Relaxed structures: AgAlO2

In AgAlO2, one Al atom in 16 was replaced by Li, Cr or Sb. All runs used one cell of 64 atoms, in which the atoms and the lattice relaxed.

Li substituting for Al in AgAlO2 (R-3m), 1 in 16, relaxed in r2SCAN:
{"group": "R-3m", "cell": {"a": 11.556, "c": 18.235}, "sites": [["Ag", "3b", 0, 0, 0.5], ["Ag", "9d", 0, 0.5, 0.5], ["Ag", "18g", 0, 0.25, 0.5], ["Ag", "18h", 0.0838, 0.1677, 0.1656], ["Al", "9e", 0, 0.5, 0], ["Al", "18f", 0, 0.2474, 0], ["Al", "18h", 0.0834, 0.1668, 0.6671], ["Li", "3a", 0, 0, 0], ["O", "6c", 0, 0, 0.3848], ["O", "18h", 0.0017, 0.5009, 0.3865], ["O", "18h", 0.0829, 0.1658, 0.28], ["O", "18h", 0.0906, 0.1812, 0.0543], ["O", "36i", 0.0019, 0.2495, 0.3849]]}

Li substituting for Al in AgAlO2 (R-3m), 1 in 16, relaxed in PBEsol:
{"group": "R-3m", "cell": {"a": 11.56, "c": 18.138}, "sites": [["Ag", "3b", 0, 0, 0.5], ["Ag", "9d", 0, 0.5, 0.5], ["Ag", "18g", 0, 0.25, 0.5], ["Ag", "18h", 0.0839, 0.1679, 0.1657], ["Al", "9e", 0, 0.5, 0], ["Al", "18f", 0, 0.2472, 0], ["Al", "18h", 0.0834, 0.1669, 0.667], ["Li", "3a", 0, 0, 0], ["O", "6c", 0, 0, 0.3853], ["O", "18h", 0.0017, 0.5008, 0.3868], ["O", "18h", 0.0829, 0.1658, 0.2797], ["O", "18h", 0.0903, 0.1805, 0.0546], ["O", "36i", 0.0018, 0.2497, 0.3854]]}

Li substituting for Al in AgAlO2 (R-3m), 1 in 16, relaxed in r2SCAN+rVV10:
{"group": "R-3m", "cell": {"a": 11.513, "c": 18.198}, "sites": [["Ag", "3b", 0, 0, 0.5], ["Ag", "9d", 0, 0.5, 0.5], ["Ag", "18g", 0, 0.2501, 0.5], ["Ag", "18h", 0.0838, 0.1675, 0.1657], ["Al", "9e", 0, 0.5, 0], ["Al", "18f", 0, 0.2472, 0], ["Al", "18h", 0.0834, 0.1669, 0.667], ["Li", "3a", 0, 0, 0], ["O", "6c", 0, 0, 0.385], ["O", "18h", 0.0017, 0.5008, 0.3865], ["O", "18h", 0.0829, 0.1658, 0.2799], ["O", "18h", 0.0903, 0.1805, 0.0544], ["O", "36i", 0.0018, 0.2496, 0.3851]]}

Cr substituting for Al in AgAlO2 (R-3m), 1 in 16, spin-polarized, relaxed in r2SCAN:
{"group": "R-3m", "cell": {"a": 11.547, "c": 18.401}, "sites": [["Ag", "3b", 0, 0, 0.5], ["Ag", "9d", 0, 0.5, 0.5], ["Ag", "18g", 0, 0.2499, 0.5], ["Ag", "18h", 0.0835, 0.167, 0.167], ["Al", "9e", 0, 0.5, 0], ["Al", "18f", 0, 0.2516, 0], ["Al", "18h", 0.0832, 0.1664, 0.6667], ["Cr", "3a", 0, 0, 0], ["O", "6c", 0, 0, 0.3853], ["O", "18h", 0.0005, 0.5003, 0.3854], ["O", "18h", 0.0832, 0.1664, 0.2815], ["O", "18h", 0.0865, 0.173, 0.0526], ["O", "36i", 0.0007, 0.2499, 0.3852]]}

Cr substituting for Al in AgAlO2 (R-3m), 1 in 16, spin-polarized, relaxed in PBEsol:
{"group": "R-3m", "cell": {"a": 11.546, "c": 18.297}, "sites": [["Ag", "3b", 0, 0, 0.5], ["Ag", "9d", 0, 0.5, 0.5], ["Ag", "18g", 0, 0.25, 0.5], ["Ag", "18h", 0.0834, 0.1669, 0.1669], ["Al", "9e", 0, 0.5, 0], ["Al", "18f", 0, 0.2512, 0], ["Al", "18h", 0.0832, 0.1665, 0.6666], ["Cr", "3a", 0, 0, 0], ["O", "6c", 0, 0, 0.3857], ["O", "18h", 0.0003, 0.5001, 0.3857], ["O", "18h", 0.0832, 0.1664, 0.2811], ["O", "18h", 0.0859, 0.1718, 0.0529], ["O", "36i", 0.0005, 0.2499, 0.3856]]}

Cr substituting for Al in AgAlO2 (R-3m), 1 in 16, spin-polarized, relaxed in r2SCAN+rVV10:
{"group": "R-3m", "cell": {"a": 11.506, "c": 18.359}, "sites": [["Ag", "3b", 0, 0, 0.5], ["Ag", "9d", 0, 0.5, 0.5], ["Ag", "18g", 0, 0.2499, 0.5], ["Ag", "18h", 0.0835, 0.1669, 0.167], ["Al", "9e", 0, 0.5, 0], ["Al", "18f", 0, 0.2516, 0], ["Al", "18h", 0.0832, 0.1664, 0.6666], ["Cr", "3a", 0, 0, 0], ["O", "6c", 0, 0, 0.3854], ["O", "18h", 0.0005, 0.5002, 0.3855], ["O", "18h", 0.0832, 0.1664, 0.2814], ["O", "18h", 0.0865, 0.173, 0.0527], ["O", "36i", 0.0007, 0.2499, 0.3853]]}

Sb substituting for Al in AgAlO2 (R-3m), 1 in 16, relaxed in r2SCAN:
{"group": "R-3m", "cell": {"a": 11.568, "c": 18.781}, "sites": [["Ag", "3b", 0, 0, 0.5], ["Ag", "9d", 0, 0.5, 0.5], ["Ag", "18g", 0, 0.2513, 0.5], ["Ag", "18h", 0.0833, 0.1665, 0.1711], ["Al", "9e", 0, 0.5, 0], ["Al", "18f", 0, 0.2575, 0], ["Al", "18h", 0.0828, 0.1657, 0.6645], ["O", "6c", 0, 0, 0.3876], ["O", "18h", 0, 0.5, 0.3828], ["O", "18h", 0.0829, 0.1658, 0.2856], ["O", "18h", 0.0863, 0.1726, 0.053], ["O", "36i", 0.0013, 0.2511, 0.3859], ["Sb", "3a", 0, 0, 0]]}

Sb substituting for Al in AgAlO2 (R-3m), 1 in 16, relaxed in PBEsol:
{"group": "R-3m", "cell": {"a": 11.592, "c": 18.596}, "sites": [["Ag", "3b", 0, 0, 0.5], ["Ag", "9d", 0, 0.5, 0.5], ["Ag", "18g", 0, 0.2508, 0.5], ["Ag", "18h", 0.0839, 0.1677, 0.1707], ["Al", "9e", 0, 0.5, 0], ["Al", "18f", 0, 0.2575, 0], ["Al", "18h", 0.0828, 0.1657, 0.6649], ["O", "6c", 0, 0, 0.3876], ["O", "18h", 0.0002, 0.5001, 0.3839], ["O", "18h", 0.0828, 0.1656, 0.2844], ["O", "18h", 0.0881, 0.1762, 0.0543], ["O", "36i", 0.0017, 0.2507, 0.3861], ["Sb", "3a", 0, 0, 0]]}

Sb substituting for Al in AgAlO2 (R-3m), 1 in 16, relaxed in r2SCAN+rVV10:
{"group": "R-3m", "cell": {"a": 11.529, "c": 18.729}, "sites": [["Ag", "3b", 0, 0, 0.5], ["Ag", "9d", 0, 0.5, 0.5], ["Ag", "18g", 0, 0.2512, 0.5], ["Ag", "18h", 0.0833, 0.1666, 0.171], ["Al", "9e", 0, 0.5, 0], ["Al", "18f", 0, 0.2575, 0], ["Al", "18h", 0.0828, 0.1657, 0.6646], ["O", "6c", 0, 0, 0.3877], ["O", "18h", 0, 0.5, 0.3831], ["O", "18h", 0.0829, 0.1658, 0.2854], ["O", "18h", 0.0865, 0.1729, 0.0532], ["O", "36i", 0.0013, 0.251, 0.386], ["Sb", "3a", 0, 0, 0]]}
